Relaxed structures: Fm-3m Pt(100) on I4/mmm Pt2Si(112)

6 cells of Pt(100) on 2 of Pt2Si(112), with [011] along [1-10]; the film is strained by +0.1% and −2.3% in the plane and +1.8% along its normal. The learned potential PET-MAD placed the film on the substrate, for up to three pairs of terminations. DFT then relaxed up to 6 Å on each side of the interface, with the rest of the substrate held and the rest of the film rigid, and the same atoms of each slab alone.

The interface (Pt60Si12), relaxed in r2SCAN+rVV10:
72
Lattice="0 5.569 0 -8.1529 0 0 0 0 35.84" pbc="T T F"
Si -5.739 2.789 6.808
Si -1.663 2.789 6.808
Pt -7.777 1.43 6.921
Pt -3.7 1.43 6.921
Pt -7.776 4.143 6.925
Pt -3.699 4.143 6.925
Si -7.79 0.004 8.812
Si -3.714 0.004 8.812
Pt -5.748 1.387 8.879
Pt -1.672 1.387 8.879
Pt -5.749 4.186 8.882
Pt -1.672 4.186 8.882
Pt -7.819 1.393 10.873
Pt -3.742 1.393 10.873
Si -5.783 2.785 10.866
Si -1.706 2.785 10.866
Pt -7.819 4.177 10.872
Pt -3.743 4.177 10.872
Si -7.822 0 12.905
Si -3.746 0 12.859
Pt -5.799 1.388 12.872
Pt -1.693 1.388 12.872
Pt -5.799 4.182 12.872
Pt -1.693 4.182 12.872
Pt -3.749 1.4 14.823
Pt -3.749 4.17 14.823
Pt -7.826 1.384 14.915
Si -5.804 2.785 14.881
Si -1.694 2.785 14.881
Pt -7.826 4.186 14.915
Si -3.751 0 16.846
Pt -5.767 1.405 16.835
Pt -1.734 1.405 16.836
Pt -5.767 4.165 16.836
Pt -1.734 4.166 16.835
Si -7.828 0.001 17.053
Pt -3.752 1.431 18.716
Pt -3.751 4.139 18.716
Pt -6.465 0.001 19.106
Pt -1.04 0.001 19.107
Pt -6.492 2.786 19.124
Pt -1.01 2.786 19.123
Pt -7.828 1.398 21.119
Pt -5.082 1.397 21.093
Pt -2.422 1.397 21.093
Pt -7.828 4.174 21.119
Pt -5.082 4.175 21.093
Pt -2.421 4.174 21.094
Pt -6.473 0.001 23.108
Pt -3.753 0.001 23.082
Pt -1.033 0.001 23.107
Pt -6.471 2.786 23.113
Pt -3.753 2.786 23.112
Pt -1.036 2.786 23.114
Pt -7.831 1.393 25.099
Pt -5.113 1.393 25.099
Pt -2.396 1.393 25.099
Pt -7.831 4.178 25.099
Pt -5.113 4.178 25.099
Pt -2.396 4.178 25.099
Pt -6.472 0.001 27.094
Pt -3.755 0.001 27.094
Pt -1.037 0.001 27.094
Pt -6.472 2.786 27.094
Pt -3.755 2.786 27.094
Pt -1.037 2.786 27.094
Pt -7.83 1.395 29.039
Pt -5.113 1.395 29.039
Pt -2.395 1.395 29.039
Pt -7.83 4.18 29.039
Pt -5.113 4.18 29.039
Pt -2.395 4.18 29.039

The strained slab of Fm-3m Pt(100) alone (Pt36), relaxed in r2SCAN+rVV10:
36
Lattice="0 5.569 0 -8.1529 0 0 0 0 23.04" pbc="T T F"
Pt -6.468 0.002 6.581
Pt -3.751 0.001 6.581
Pt -1.033 0.003 6.581
Pt -6.468 2.786 6.581
Pt -3.751 2.785 6.581
Pt -1.033 2.787 6.581
Pt -7.827 1.394 8.535
Pt -5.109 1.393 8.535
Pt -2.392 1.393 8.535
Pt -7.827 4.179 8.535
Pt -5.109 4.178 8.535
Pt -2.392 4.178 8.535
Pt -6.469 0 10.519
Pt -1.033 0 10.519
Pt -6.469 2.784 10.519
Pt -3.751 2.784 10.519
Pt -1.033 2.785 10.519
Pt -3.751 5.568 10.519
Pt -7.828 1.39 12.513
Pt -5.11 1.39 12.513
Pt -2.393 1.39 12.513
Pt -7.828 4.175 12.513
Pt -5.11 4.175 12.513
Pt -2.393 4.175 12.513
Pt -6.469 2.782 14.508
Pt -3.752 2.782 14.508
Pt -1.034 2.782 14.508
Pt -6.469 5.567 14.508
Pt -3.752 5.567 14.508
Pt -1.034 5.567 14.508
Pt -7.827 1.392 16.453
Pt -5.11 1.392 16.453
Pt -2.392 1.392 16.453
Pt -7.827 4.177 16.453
Pt -5.11 4.177 16.453
Pt -2.392 4.177 16.453
